Relaxed point defects in CaMg9Si10As20 (P21)

Each is one defect in a periodic cell, named by the atoms that it adds and removes. Nearby atoms may have rearranged, and its site needn't be the most stable one. Unless it was free, the lattice is the bulk crystal's, which may come from another functional.

Mg in place of one As atom (As79Ca4Mg37Si40, charge +1), relaxed in r2SCAN:
160
Lattice="0 13.1951 0 2.6472 0 15.8804 18.1685 0 0.0055" pbc="T T T"
As 7.74 2.605 0.131
As 7.715 9.187 0.142
Mg 7.96 13.188 0.134
Mg 7.887 6.568 0.197
As 2.932 12.438 0.347
As 2.987 5.868 0.403
Mg 3.262 3.259 0.608
Mg 3.209 9.844 0.552
As 0.829 2.366 0.666
As 0.769 8.96 0.665
Si 0.787 6.597 0.762
Si 0.767 13.19 0.791
As 12.087 2.379 1.508
As 12.026 8.987 1.508
Si 11.885 0.018 1.643
As 14.003 5.678 1.554
Si 11.849 6.618 1.609
Si 14.207 9.871 1.581
As 14.02 12.238 1.663
Si 14.233 3.323 1.777
Si 7.065 3.303 2.31
Si 7.093 9.928 2.31
As 7.124 5.664 2.519
As 7.328 12.27 2.463
As 4.816 2.616 2.644
Ca 4.563 12.82 2.633
As 4.792 9.395 2.654
Ca 4.387 6.48 2.836
Mg 18.017 3.237 2.948
As 18.252 5.858 2.917
Mg 18.053 9.882 2.945
As 18.235 12.487 2.963
Mg 15.733 6.653 3.274
As 15.533 9.241 3.411
Mg 15.707 0.023 3.467
As 15.533 2.649 3.642
As 10.898 5.899 3.646
Mg 11.054 3.281 3.75
As 10.977 12.529 3.714
As 8.598 2.375 3.825
As 8.585 8.959 3.831
Mg 11.044 9.907 3.763
Si 8.748 0.014 4.034
Si 8.674 6.593 3.993
As 1.625 2.283 4.659
Si 3.8 3.203 4.689
As 1.633 8.942 4.689
Si 1.35 6.591 4.777
Si 3.78 9.909 4.754
Si 1.37 13.134 4.84
As 3.475 12.18 5.199
As 3.354 5.433 5.379
As 14.773 5.856 5.519
Si 14.782 9.972 5.542
Mg 12.344 6.667 5.704
Mg 12.488 0.071 5.76
As 12.571 2.69 5.823
Si 14.825 3.514 5.781
As 12.543 9.254 5.84
As 14.898 12.319 5.751
Mg 7.748 3.279 6.107
As 7.935 5.895 6.136
Mg 7.721 9.884 6.105
As 7.946 12.497 6.147
As 5.206 2.599 6.509
As 5.19 9.177 6.5
Mg 5.448 -0.001 6.585
Mg 5.44 6.575 6.598
Mg 1.39 3.662 6.81
As 18.461 5.981 6.827
Mg 18.792 9.884 6.935
As 18.542 12.476 6.871
Si 16.23 6.68 7.117
As 16.304 9.027 7.055
Si 16.361 0.133 7.318
Si 11.545 3.328 7.823
As 9.398 2.388 7.938
As 11.39 5.691 7.921
As 9.395 8.996 7.905
Si 11.543 9.947 7.855
As 11.41 12.313 7.947
Si 9.256 0.021 7.984
Mg 15.891 2.639 8.047
Si 9.248 6.628 7.965
Si 4.449 9.903 8.642
Si 4.484 3.308 8.668
As 4.507 5.682 8.846
Mg 2.023 6.628 8.786
As 4.532 12.275 8.824
Mg 2.04 13.132 8.776
As 2.259 2.57 8.991
As 2.205 9.23 8.969
As 15.629 5.853 9.271
Mg 15.442 9.825 9.353
As 15.616 12.397 9.403
As 12.926 2.599 9.638
Mg 13.097 6.655 9.63
As 12.888 9.235 9.67
Mg 13.12 13.151 9.744
As 8.257 5.919 9.996
As 8.271 12.497 10.012
Mg 8.359 3.311 10.121
Mg 8.369 9.889 10.113
As 5.941 2.372 10.236
As 5.926 8.971 10.206
Si 6.04 -0.001 10.358
Si 6.024 6.605 10.372
As 17.14 2.418 10.511
Si 19.311 3.363 10.939
Si 17.02 0.063 11.047
Mg 14.817 4.003 10.995
As 19.189 5.715 11.029
Si 17.019 6.611 11.049
As 17.227 8.949 11.036
Si 19.365 9.915 11.012
As 19.186 12.301 11.054
Si 12.021 3.253 11.757
Si 12.147 9.875 11.819
As 12.286 5.63 11.915
Mg 9.802 6.595 12.024
As 12.297 12.249 12.047
Mg 9.801 13.116 12.077
As 9.836 2.546 12.161
As 9.911 9.217 12.154
Mg 5.006 3.253 12.5
As 5.299 5.873 12.496
Mg 5.096 9.896 12.488
As 5.298 12.513 12.484
As 2.39 2.568 12.838
Mg 2.77 6.595 12.809
As 2.556 9.211 12.83
Mg 2.743 13.15 12.834
As 15.978 5.727 13.027
As 13.633 2.454 13.244
As 16.148 12.928 13.246
As 13.617 8.896 13.337
Ca 16.536 2.743 13.387
Ca 16.196 10.064 13.443
Si 13.808 0.086 13.524
Si 13.759 6.544 13.524
As 6.817 2.375 14.235
Si 8.974 3.303 14.229
As 6.837 8.948 14.22
Si 8.982 9.896 14.223
Si 6.642 0.008 14.289
As 8.835 5.671 14.272
Si 6.663 6.582 14.29
As 8.8 12.262 14.329
Si 20.053 9.864 15.025
Si 20.094 3.32 15.081
As 20.091 5.681 15.103
Mg 17.59 6.446 15.149
As 20.087 12.236 15.132
Mg 17.719 13.179 15.418
As 17.89 9.068 15.495
Mg 12.884 9.884 15.649
As 17.999 2.548 15.75
Mg 12.945 3.288 15.661
As 13.091 5.892 15.703
As 13.17 12.531 15.679

Mg in place of one As atom (As79Ca4Mg37Si40, charge +3), relaxed in r2SCAN:
160
Lattice="0 13.1951 0 2.6472 0 15.8804 18.1685 0 0.0055" pbc="T T T"
As 7.739 2.605 0.131
As 7.703 9.186 0.143
Mg 7.965 13.184 0.122
Mg 7.866 6.572 0.208
As 2.968 12.429 0.35
As 3.006 5.877 0.409
Mg 3.265 3.277 0.58
Mg 3.24 9.828 0.583
As 0.848 2.352 0.658
As 0.797 8.956 0.659
Si 0.799 13.176 0.744
Si 0.809 6.598 0.774
As 12.091 2.354 1.516
As 12.033 8.962 1.454
As 13.997 5.657 1.581
Si 11.841 6.598 1.603
Si 14.214 9.831 1.559
As 14.03 12.203 1.615
Si 11.894 13.191 1.618
Si 14.227 3.304 1.784
Si 7.071 3.316 2.303
Si 7.059 9.913 2.309
As 7.28 12.262 2.44
As 7.103 5.672 2.527
As 4.803 2.681 2.644
As 4.777 9.315 2.682
Ca 4.534 12.911 2.674
Mg 18.055 3.236 2.94
As 18.284 5.852 2.938
Ca 4.351 6.372 2.881
Mg 18.059 9.817 2.938
As 18.245 12.431 2.897
Mg 15.751 0.016 3.344
Mg 15.744 6.562 3.311
As 15.532 9.165 3.389
As 15.566 2.616 3.639
As 10.877 5.89 3.631
Mg 11.035 3.276 3.731
Mg 11.023 9.872 3.698
As 10.957 12.49 3.666
As 8.59 2.359 3.812
As 8.572 8.962 3.818
Si 8.661 6.602 3.987
Si 8.727 13.192 3.993
As 1.631 2.277 4.67
Si 3.809 3.213 4.708
As 1.616 8.951 4.726
Si 1.396 13.133 4.71
Si 1.335 6.597 4.826
Si 3.78 9.884 4.758
As 3.442 12.155 5.244
As 3.316 5.411 5.475
Si 14.732 9.862 5.482
As 14.793 5.744 5.579
As 14.853 12.244 5.609
Mg 12.417 0.07 5.713
Mg 12.348 6.601 5.676
As 12.559 2.673 5.818
Si 14.84 3.368 5.808
As 12.499 9.208 5.806
Mg 7.753 3.284 6.089
As 7.93 5.893 6.13
Mg 7.713 9.883 6.09
As 7.94 12.492 6.115
As 5.211 2.605 6.523
As 5.179 9.177 6.517
Mg 5.463 0.014 6.568
Mg 5.452 6.579 6.626
Mg 1.429 3.693 6.814
As 18.456 5.99 6.872
As 18.617 12.614 6.854
Mg 18.775 9.887 6.956
Si 16.233 6.678 7.133
As 16.262 9.035 7.059
Si 16.384 12.666 7.252
Si 11.539 3.328 7.822
Si 11.525 9.926 7.834
As 9.399 2.388 7.925
As 11.383 5.69 7.908
As 9.382 8.991 7.898
As 11.391 12.291 7.884
Si 9.241 0.02 7.953
Si 9.236 6.626 7.96
Mg 15.609 3.187 8.391
Si 4.508 3.324 8.688
Si 4.457 9.913 8.656
Mg 2.05 6.651 8.802
As 4.578 12.283 8.813
Mg 2.135 13.181 8.842
As 4.519 5.695 8.874
As 2.275 2.607 9.002
As 2.194 9.26 8.957
As 15.618 5.871 9.292
Mg 15.412 9.88 9.353
As 15.555 12.575 9.378
As 12.96 2.628 9.632
Mg 13.066 6.674 9.612
As 12.888 9.252 9.653
Mg 12.975 13.191 9.714
As 8.268 5.924 10.001
As 8.291 12.502 9.997
Mg 8.375 3.322 10.113
Mg 8.362 9.898 10.106
As 5.921 8.983 10.229
As 5.959 2.388 10.255
Si 6.067 0.018 10.361
Si 6.039 6.616 10.392
As 17.142 2.487 10.502
Si 19.325 3.403 10.942
Si 17.097 0.14 11.013
As 19.198 5.756 11.042
Si 19.354 9.901 11.005
As 19.199 12.293 11.026
Si 17.03 6.647 11.076
As 17.176 9.008 11.083
Mg 14.692 4.175 11.209
Si 12.034 3.249 11.784
Si 12.133 9.88 11.804
As 12.313 5.633 11.915
Mg 9.809 6.61 12.019
As 12.314 12.256 12.032
As 9.902 9.227 12.144
Mg 9.811 13.117 12.068
As 9.849 2.549 12.153
Mg 5.013 3.265 12.512
As 5.313 5.882 12.51
Mg 5.101 9.912 12.51
As 5.312 12.527 12.48
As 2.377 2.586 12.842
Mg 2.79 6.605 12.832
As 2.556 9.218 12.821
Mg 2.76 13.174 12.818
As 16.004 5.779 13.068
As 16.177 12.924 13.174
As 13.654 2.456 13.267
As 13.602 8.903 13.319
Ca 16.592 2.762 13.377
Si 13.84 0.09 13.496
Si 13.761 6.561 13.547
Ca 16.155 10.074 13.555
As 6.834 2.375 14.226
Si 8.986 3.31 14.228
As 6.838 8.954 14.231
Si 8.98 9.898 14.223
Si 6.664 0.01 14.285
As 8.853 5.675 14.26
Si 6.682 6.59 14.296
As 8.817 12.263 14.309
Si 20.079 9.859 15.022
Si 20.102 3.317 15.097
As 20.113 5.672 15.123
As 20.105 12.228 15.104
Mg 17.621 6.429 15.196
Mg 17.74 13.18 15.378
As 17.928 9.042 15.495
Mg 12.86 9.885 15.632
As 13.188 12.528 15.646
Mg 12.948 3.283 15.68
As 13.078 5.885 15.706
As 18.007 2.539 15.767

Mg in place of one As atom (As79Ca4Mg37Si40, charge +5), loosely relaxed in r2SCAN:
160
Lattice="0 13.1951 0 2.6472 0 15.8804 18.1685 0 0.0055" pbc="T T T"
Mg 7.995 13.063 0.107
Mg 2.836 3.306 0.228
As 7.642 9.2 0.206
As 2.93 12.666 0.437
As 2.967 5.834 0.502
Mg 3.034 10.072 0.625
As 0.72 8.964 0.744
Si 0.689 0.011 0.833
As 0.562 2.367 0.776
Si 0.755 6.601 0.826
Ca 5.263 7.394 1.029
As 11.96 2.36 1.605
Si 14.122 3.288 1.561
As 13.994 5.652 1.635
Si 11.869 6.615 1.635
As 11.998 8.972 1.56
Si 14.157 9.908 1.568
As 14.005 12.27 1.589
Si 11.863 13.19 1.622
Si 7.795 3.443 2.04
As 7.233 5.658 2.392
Si 7.009 10.025 2.375
As 7.265 12.377 2.486
As 4.68 9.558 2.748
Ca 4.467 12.601 2.786
Mg 17.867 3.367 3.024
As 18.233 5.933 2.998
Mg 18.001 9.835 3.042
As 18.245 12.458 3.015
As 15.427 2.557 3.377
Mg 15.681 6.61 3.39
As 15.467 9.203 3.386
Mg 15.693 13.145 3.384
As 10.906 5.909 3.685
As 10.975 12.504 3.701
As 8.546 9.014 3.831
Mg 11.047 9.878 3.803
As 8.47 2.375 3.931
Mg 11.063 3.3 3.853
Si 8.715 6.658 4.004
Si 8.776 13.164 4.042
Mg 5.989 4.553 4.465
As 1.574 2.255 4.573
Si 1.374 6.652 4.804
As 1.574 8.995 4.844
As 3.557 5.613 4.877
Si 3.716 9.918 4.903
Si 1.329 13.097 4.915
Si 3.312 3.422 5.403
As 3.42 12.184 5.382
Si 14.749 3.302 5.501
Si 14.758 9.881 5.52
As 14.861 5.659 5.655
Mg 12.434 6.591 5.749
As 14.85 12.243 5.657
Mg 12.441 13.17 5.784
As 12.53 2.586 5.888
As 12.525 9.183 5.858
As 7.818 5.93 6.096
Mg 7.732 9.939 6.125
As 7.936 12.566 6.166
Mg 7.961 3.313 6.347
As 5.208 2.64 6.484
As 5.228 9.262 6.572
Mg 5.447 -0.001 6.661
Mg 5.27 6.708 6.693
As 18.614 5.869 6.851
As 16.271 2.354 6.994
Mg 18.72 3.242 7.016
As 16.274 8.956 7.036
As 18.508 12.503 6.955
Mg 18.738 9.874 7.126
Si 16.36 6.589 7.194
Si 16.281 13.186 7.238
Si 11.588 3.307 7.918
As 11.352 5.667 7.926
As 9.366 8.961 7.905
Si 11.543 9.861 7.891
Si 9.213 6.604 8.003
As 11.406 12.227 7.971
Si 9.277 13.161 8.03
As 9.477 2.321 8.078
Si 4.494 3.336 8.731
Si 4.48 9.934 8.722
As 4.447 5.685 8.896
Mg 1.954 6.607 8.913
As 4.518 12.3 8.887
Mg 2.023 13.151 8.896
As 2.278 2.584 8.96
As 2.277 9.207 9.031
Mg 15.422 3.279 9.255
As 15.621 5.878 9.332
Mg 15.334 9.894 9.265
As 15.58 12.483 9.375
As 12.922 2.589 9.711
Mg 13.078 6.548 9.727
As 12.845 9.15 9.726
Mg 13.069 13.16 9.775
As 8.214 5.884 10.003
As 8.269 12.478 10.05
Mg 8.363 9.875 10.127
As 5.985 2.354 10.227
Mg 8.392 3.296 10.209
As 5.938 8.991 10.296
Si 6.005 6.632 10.363
Si 6.044 13.179 10.398
As 17.384 8.868 10.537
As 17.364 2.211 10.631
Si 19.417 3.242 11.02
As 19.169 5.597 11.12
Si 17.049 6.616 11.053
Si 19.427 9.878 11.064
As 19.198 12.222 11.113
Si 17.034 13.132 11.115
Si 12.173 3.28 11.838
Si 12.069 9.89 11.833
As 12.247 5.638 12.036
Mg 9.797 6.581 12.016
As 12.213 12.243 12.052
Mg 9.777 13.164 12.105
As 9.938 2.6 12.186
As 9.844 9.182 12.172
Mg 5.051 3.239 12.47
As 5.233 5.858 12.451
As 5.284 12.487 12.518
Mg 5.048 9.859 12.585
As 2.533 2.549 12.903
Mg 2.693 6.548 12.877
As 2.528 9.152 12.93
Mg 2.721 13.131 12.894
Ca 16.376 3.322 13.082
Ca 16.282 9.479 13.138
As 16.07 6.2 13.182
As 16.056 12.458 13.157
As 13.712 2.296 13.274
As 13.487 8.971 13.41
Si 13.772 6.642 13.507
Si 13.823 13.136 13.505
As 6.874 2.365 14.214
Si 8.981 3.386 14.167
Si 8.927 9.879 14.219
Si 6.634 0 14.293
As 8.764 5.737 14.304
Si 6.511 6.525 14.273
As 8.773 12.243 14.344
As 6.772 8.92 14.42
Si 19.949 3.297 15.052
Si 20.023 9.884 15.094
As 20.058 5.663 15.186
As 20.034 12.248 15.19
Mg 17.571 13.133 15.208
Mg 17.63 6.584 15.316
As 17.766 2.555 15.445
As 17.852 9.167 15.5
Mg 13.074 3.205 15.581
As 13.243 5.812 15.674
Mg 12.897 9.892 15.735
As 13.153 12.483 15.691
Mg 10.83 6.62 15.774
As 10.422 2.505 15.872

Mg in place of one As atom (As79Ca4Mg37Si40, charge -1), loosely relaxed in r2SCAN:
160
Lattice="0 13.1951 0 2.6472 0 15.8804 18.1685 0 0.0055" pbc="T T T"
As 7.844 2.599 0.053
Mg 8.129 6.369 0.142
As 7.637 9.112 0.25
Mg 7.916 13.182 0.21
Mg 3.203 3.034 0.369
As 2.938 5.703 0.359
As 3.105 12.713 0.623
As 0.734 2.396 0.734
Si 0.81 6.612 0.847
As 0.83 8.999 0.776
Mg 3.207 10.128 0.819
Si 0.808 0.035 0.908
Ca 5.266 7.283 1.035
As 12.037 8.949 1.541
As 12.026 2.341 1.576
Si 14.19 3.259 1.624
Si 14.195 9.903 1.63
As 14.01 12.264 1.64
As 14.01 5.632 1.683
Si 11.87 6.584 1.663
Si 11.845 13.166 1.676
Si 7.002 3.03 2.254
As 7.111 5.492 2.419
Si 6.951 10.033 2.394
Mg 4.576 4.291 2.528
As 7.082 12.397 2.559
Ca 4.701 1.047 2.712
As 4.746 9.315 2.834
As 18.257 5.932 3.01
Mg 18.12 3.306 3.053
Mg 18.055 9.879 3.053
As 18.251 12.492 3.058
As 15.558 2.598 3.423
Mg 15.736 6.575 3.431
As 15.509 9.188 3.441
Mg 15.726 13.175 3.424
As 10.828 5.913 3.674
As 10.905 12.43 3.711
As 8.664 2.356 3.846
Mg 11.056 3.291 3.803
As 8.511 8.965 3.814
Mg 11.002 9.814 3.791
Si 8.698 0.016 4.048
Si 8.554 6.572 3.966
As 3.608 5.602 4.641
Si 3.767 3.168 4.783
Si 1.491 6.628 4.799
As 1.606 9.019 4.836
Si 3.744 10.01 4.827
As 3.588 12.363 4.787
Si 1.41 0.026 4.895
As 1.533 2.377 4.901
Si 14.806 3.291 5.549
Si 14.773 9.896 5.559
As 14.875 5.661 5.713
Mg 12.405 6.565 5.719
As 14.866 12.266 5.718
Mg 12.409 13.176 5.749
As 12.564 2.6 5.847
As 12.536 9.183 5.865
Mg 7.656 3.244 6.072
As 7.851 5.883 6.125
Mg 7.679 9.878 6.118
As 7.885 12.491 6.168
Mg 5.289 6.563 6.403
As 5.14 2.591 6.611
As 5.153 9.207 6.559
Mg 5.334 13.181 6.584
As 18.652 5.918 6.864
As 18.595 12.467 6.926
As 16.296 2.366 7.095
Mg 18.757 3.3 7.107
As 16.277 8.973 7.094
Mg 18.76 9.853 7.096
Si 16.402 6.602 7.23
Si 16.371 13.191 7.269
As 9.373 2.37 7.886
Si 11.529 3.292 7.863
As 11.37 5.662 7.928
Si 9.208 6.591 7.942
As 9.372 8.962 7.907
Si 11.526 9.89 7.886
Si 9.22 0.001 7.986
As 11.38 12.261 7.966
Si 4.467 3.287 8.731
As 4.503 5.673 8.749
Si 4.463 9.915 8.708
Mg 2.039 6.583 8.909
As 4.5 12.279 8.873
Mg 2.023 13.186 8.913
As 2.231 2.605 9.062
As 2.248 9.203 9.071
Mg 15.41 3.277 9.334
Mg 15.359 9.912 9.324
As 15.642 5.898 9.375
As 15.615 12.503 9.409
As 12.887 2.59 9.669
Mg 13.081 6.556 9.714
As 12.85 9.172 9.72
Mg 13.072 13.167 9.763
As 8.237 5.881 9.983
As 8.256 12.507 10.045
Mg 8.358 3.265 10.106
Mg 8.354 9.899 10.114
As 5.925 2.369 10.313
Si 6.007 6.61 10.273
As 5.934 8.976 10.273
Si 6.017 0 10.408
As 17.33 8.946 10.741
As 17.276 2.291 10.881
Si 19.389 3.267 11.089
As 19.19 5.639 11.141
Si 17.07 6.65 11.104
Si 19.425 9.915 11.101
As 19.208 12.271 11.16
Si 17.029 13.162 11.189
Si 12.15 3.257 11.811
Si 12.035 9.884 11.83
As 12.274 5.63 12.021
Mg 9.785 6.535 12.046
As 12.216 12.241 12.046
Mg 9.76 0.008 12.114
As 9.917 2.631 12.125
As 9.818 9.16 12.172
As 5.246 5.895 12.391
Mg 5.032 3.293 12.535
As 5.293 12.44 12.546
Mg 5.091 9.82 12.595
As 2.525 2.584 12.946
Mg 2.726 6.562 12.91
Mg 2.773 13.165 12.927
As 2.546 9.172 12.958
As 16.076 6.251 13.236
As 16.049 12.458 13.231
As 13.688 2.274 13.258
Ca 16.29 3.37 13.317
Ca 16.23 9.488 13.331
As 13.439 8.978 13.431
Si 13.752 6.65 13.531
Si 13.793 13.123 13.557
As 6.923 2.29 14.024
Si 9.038 3.278 14.218
Si 6.53 6.54 14.233
As 8.763 5.667 14.299
Si 8.955 9.858 14.259
As 8.811 12.226 14.347
Si 6.647 13.166 14.35
As 6.779 8.934 14.469
Si 20.019 3.297 15.119
Si 20.118 9.916 15.15
As 20.079 5.674 15.214
As 20.139 12.277 15.24
Mg 17.638 13.109 15.27
Mg 17.665 6.596 15.384
As 17.85 2.527 15.526
Mg 13.007 3.174 15.596
As 17.944 9.179 15.58
As 13.26 5.8 15.683
As 13.103 12.475 15.745
Mg 12.827 9.868 15.784

Mg in place of one As atom (As79Ca4Mg37Si40, charge -3), loosely relaxed in r2SCAN:
160
Lattice="0 13.1951 0 2.6472 0 15.8804 18.1685 0 0.0055" pbc="T T T"
As 7.865 2.603 0.012
Mg 7.944 6.665 0.112
As 7.714 9.265 0.166
Mg 7.951 13.178 0.191
As 2.929 5.916 0.457
As 2.958 12.436 0.471
Mg 3.2 3.314 0.652
Mg 3.22 9.823 0.738
As 0.746 2.378 0.818
As 0.731 8.981 0.767
Si 0.767 -0.001 0.918
Si 0.73 6.612 0.856
As 11.99 2.411 1.48
Si 14.185 3.281 1.475
As 13.98 5.659 1.529
As 11.996 9.025 1.529
Si 11.852 0.053 1.608
Si 11.869 6.649 1.614
Si 14.167 9.927 1.565
As 14.013 12.305 1.661
Si 7.246 3.418 2.146
As 7.361 5.765 2.437
Si 7.019 9.915 2.357
As 7.171 12.284 2.52
Ca 4.559 0.321 2.619
As 4.975 3.125 2.591
Ca 4.553 6.102 2.844
As 4.795 9.144 2.761
As 18.241 5.848 3.023
Mg 17.967 9.861 3.047
Mg 17.847 3.206 3.091
As 18.168 12.459 3.059
Mg 15.665 6.496 3.351
As 15.444 9.125 3.374
Mg 15.677 0.136 3.487
As 15.312 2.727 3.49
As 10.977 5.919 3.683
As 10.945 12.564 3.691
As 8.628 2.413 3.786
Mg 11.125 3.283 3.786
Mg 11.036 9.957 3.765
As 8.6 9.032 3.859
Si 8.703 0.044 4.008
Si 8.772 6.665 4.019
Si 3.583 3.045 4.655
As 1.622 8.974 4.73
Si 3.757 9.98 4.74
Si 1.375 6.62 4.859
As 3.458 12.326 4.949
Si 1.198 13.094 5.033
As 0.966 2.242 5.139
As 3.317 5.393 5.421
Si 14.708 9.884 5.489
As 14.815 5.741 5.674
As 14.906 12.213 5.717
Mg 12.503 0.039 5.751
Si 14.856 3.381 5.837
Mg 12.401 6.608 5.762
As 12.469 9.197 5.842
As 12.583 2.65 5.91
Mg 7.656 3.297 6.03
As 7.901 5.924 6.114
Mg 7.687 9.924 6.116
As 7.883 12.54 6.135
As 5.169 2.617 6.518
As 5.156 9.23 6.519
Mg 5.33 0.015 6.576
Mg 5.377 6.613 6.577
Mg 16.985 2.252 6.699
As 18.49 6.058 6.937
Mg 1.677 3.849 6.977
As 16.221 8.998 7.036
As 18.559 12.151 7.028
Mg 18.786 9.587 7.064
Si 16.229 6.66 7.261
Si 16.383 13.069 7.342
As 9.323 2.398 7.868
Si 11.488 3.295 7.867
As 9.351 9 7.917
Si 11.503 9.935 7.862
As 11.376 12.308 7.931
Si 9.213 0.034 7.97
As 11.351 5.672 7.951
Si 9.211 6.626 7.966
Si 4.604 3.288 8.709
Si 4.5 9.932 8.693
Mg 15.281 3.365 8.886
As 4.554 5.68 8.862
Mg 2.057 6.61 8.933
As 4.498 12.302 8.871
Mg 1.969 13.158 8.877
As 2.403 2.577 9.097
As 2.306 9.191 9.078
Mg 15.354 9.799 9.324
As 15.563 5.92 9.407
As 15.554 12.363 9.458
Mg 13.074 0.011 9.737
As 12.849 2.628 9.677
As 12.814 9.191 9.686
Mg 13.026 6.575 9.752
As 8.263 5.93 10.027
As 8.272 12.493 10.022
Mg 8.416 3.318 10.105
As 17.41 2.218 10.203
Mg 8.397 9.89 10.154
As 6.03 2.377 10.317
As 5.963 8.997 10.275
Si 6.045 0.01 10.388
Si 6.035 6.628 10.399
As 17.365 8.841 10.713
Si 17.028 0.033 11.049
Si 19.408 3.264 11.054
As 19.181 5.622 11.114
Si 17.012 6.563 11.144
Si 19.437 9.884 11.089
As 19.179 12.244 11.159
Si 12.097 3.318 11.815
Si 12.116 9.908 11.832
As 12.22 5.683 12.047
As 12.239 12.277 12.027
Mg 9.778 0.007 12.083
Mg 9.765 6.59 12.107
As 9.875 2.627 12.156
As 9.892 9.211 12.212
As 5.294 5.918 12.528
As 5.295 12.495 12.518
Mg 5.102 3.293 12.553
Mg 5.091 9.882 12.559
As 2.575 2.579 12.922
Ca 16.414 2.926 12.859
Mg 2.734 6.545 12.896
As 2.564 9.17 12.945
Mg 2.751 13.162 12.914
Ca 16.349 9.973 13.148
As 16.041 5.888 13.183
As 16.08 12.861 13.215
As 13.65 2.412 13.267
As 13.668 8.973 13.299
Si 13.758 0.073 13.533
Si 13.81 6.611 13.519
Si 8.976 3.301 14.232
As 6.807 2.372 14.324
As 8.779 5.674 14.346
As 6.807 8.989 14.335
Si 8.958 9.937 14.26
As 8.786 12.304 14.333
Si 6.608 0.004 14.356
Si 6.622 6.616 14.356
Si 20.059 3.287 15.097
Si 20.052 9.913 15.111
As 20.059 5.668 15.195
Mg 17.6 6.567 15.216
As 20.087 12.284 15.223
Mg 17.659 0.042 15.338
As 17.845 2.63 15.304
As 17.851 9.186 15.458
Mg 13 3.356 15.579
Mg 12.919 9.887 15.625
As 13.113 5.964 15.688
As 13.127 12.498 15.688

Mg in place of one As atom (As79Ca4Mg37Si40, charge +2, atomic moments summing to 0.4 μB), relaxed in r2SCAN:
160
Lattice="0 13.1951 0 2.6472 0 15.8804 18.1685 0 0.0055" pbc="T T T"
As 7.747 2.581 0.113
As 7.676 9.158 0.14
Mg 7.983 13.161 0.094
Mg 7.876 6.543 0.191
As 2.96 12.448 0.34
As 3.001 5.855 0.397
Mg 3.243 9.856 0.544
As 0.859 2.367 0.647
Mg 3.298 3.249 0.586
As 0.816 8.967 0.667
Si 0.808 6.606 0.769
Si 0.791 13.193 0.763
As 12.07 8.966 1.431
As 12.104 2.342 1.479
As 14.009 5.655 1.589
Si 11.858 6.601 1.604
Si 14.258 9.83 1.608
As 14.043 12.201 1.594
Si 11.903 13.174 1.622
Si 14.236 3.303 1.78
Si 7.077 3.28 2.296
Si 7.09 9.923 2.31
As 7.343 12.263 2.429
As 7.14 5.638 2.513
As 4.826 2.6 2.64
Ca 4.575 12.802 2.645
As 4.788 9.404 2.669
Ca 4.414 6.482 2.814
Mg 18.042 3.252 2.919
As 18.261 5.869 2.925
Mg 18.066 9.86 2.938
As 18.248 12.472 2.926
Mg 15.737 6.598 3.329
Mg 15.727 13.191 3.39
As 15.55 9.199 3.464
As 15.565 2.609 3.628
As 10.909 5.9 3.647
Mg 11.06 3.279 3.703
Mg 11.056 9.863 3.708
As 10.983 12.485 3.684
As 8.613 2.36 3.813
As 8.588 8.95 3.825
Si 8.677 6.583 3.989
Si 8.757 13.193 4.008
As 1.627 2.311 4.647
Si 3.807 3.221 4.675
As 1.613 8.964 4.718
Si 1.355 6.608 4.784
Si 3.762 9.919 4.761
Si 1.377 13.166 4.777
As 3.453 12.191 5.221
As 3.365 5.454 5.358
As 14.816 5.77 5.605
Si 14.779 9.928 5.573
Mg 12.45 0.054 5.732
Mg 12.375 6.619 5.709
As 14.868 12.296 5.674
As 12.561 2.668 5.804
Si 14.829 3.401 5.775
As 12.542 9.222 5.821
Mg 7.745 3.277 6.088
As 7.926 5.892 6.128
Mg 7.71 9.878 6.101
As 7.939 12.492 6.119
As 5.198 2.616 6.502
As 5.165 9.197 6.514
Mg 5.452 0.019 6.571
Mg 5.433 6.593 6.593
Mg 1.358 3.666 6.812
As 18.489 6.003 6.846
As 18.568 12.564 6.851
Mg 18.772 9.919 6.954
As 16.292 9.035 7.126
Si 16.26 6.674 7.179
Si 16.337 13.181 7.251
Si 11.542 3.328 7.807
Si 11.532 9.932 7.832
As 9.401 2.384 7.918
As 11.384 5.688 7.925
As 9.386 8.989 7.901
As 11.393 12.297 7.912
Si 9.243 0.016 7.957
Si 9.237 6.622 7.956
Mg 15.666 2.571 8.23
Si 4.483 3.334 8.66
Si 4.409 9.921 8.653
As 4.502 5.705 8.839
Mg 2.028 6.661 8.804
As 4.532 12.293 8.808
Mg 2.066 13.188 8.793
As 2.253 2.618 8.994
As 2.148 9.264 9.002
As 15.639 5.917 9.339
As 15.59 12.486 9.382
Mg 15.453 9.84 9.451
As 12.95 2.598 9.604
Mg 13.09 6.677 9.629
As 12.884 9.258 9.653
Mg 13.048 13.147 9.732
As 8.248 5.924 9.987
As 8.264 12.502 9.988
Mg 8.356 3.317 10.099
Mg 8.35 9.894 10.101
As 5.938 2.386 10.222
As 5.907 8.982 10.193
Si 6.038 0.014 10.344
Si 6.017 6.617 10.367
As 17.131 2.459 10.527
Si 19.302 3.428 10.935
Si 17.047 0.107 11.038
As 19.193 12.338 11.035
Mg 14.817 4.067 11.057
As 19.171 5.783 11.051
Si 16.999 6.701 11.136
Si 19.319 9.95 11.066
As 17.136 9.07 11.316
Si 12.035 3.25 11.738
Si 12.119 9.868 11.799
As 12.295 5.619 11.906
Mg 9.802 6.59 12.008
As 12.292 12.241 12.043
As 9.848 2.541 12.125
As 9.89 9.212 12.137
Mg 9.794 13.112 12.053
Mg 5.006 3.262 12.488
As 5.298 5.877 12.49
Mg 5.1 9.91 12.479
As 5.299 12.526 12.47
As 2.374 2.597 12.823
Mg 2.781 6.618 12.818
As 2.571 9.231 12.833
Mg 2.75 13.178 12.818
As 15.971 5.728 13.074
As 13.627 2.453 13.24
As 16.163 12.927 13.21
As 13.585 8.873 13.303
Ca 16.528 2.747 13.416
Si 13.823 0.085 13.496
Si 13.747 6.533 13.534
Ca 16.03 10.128 13.873
As 6.835 2.374 14.2
Si 8.992 3.296 14.204
As 6.829 8.941 14.205
Si 8.968 9.887 14.208
Si 6.654 0.01 14.27
As 8.842 5.661 14.252
Si 6.667 6.576 14.282
As 8.807 12.253 14.303
Si 20.092 9.863 15.033
Si 20.12 3.335 15.078
As 20.113 5.69 15.111
As 20.113 12.234 15.112
Mg 17.606 6.405 15.181
Mg 17.76 0.011 15.381
As 17.978 8.996 15.563
Mg 12.821 9.832 15.627
As 13.206 12.483 15.643
Mg 12.939 3.28 15.658
As 13.084 5.882 15.712
As 18.028 2.559 15.758
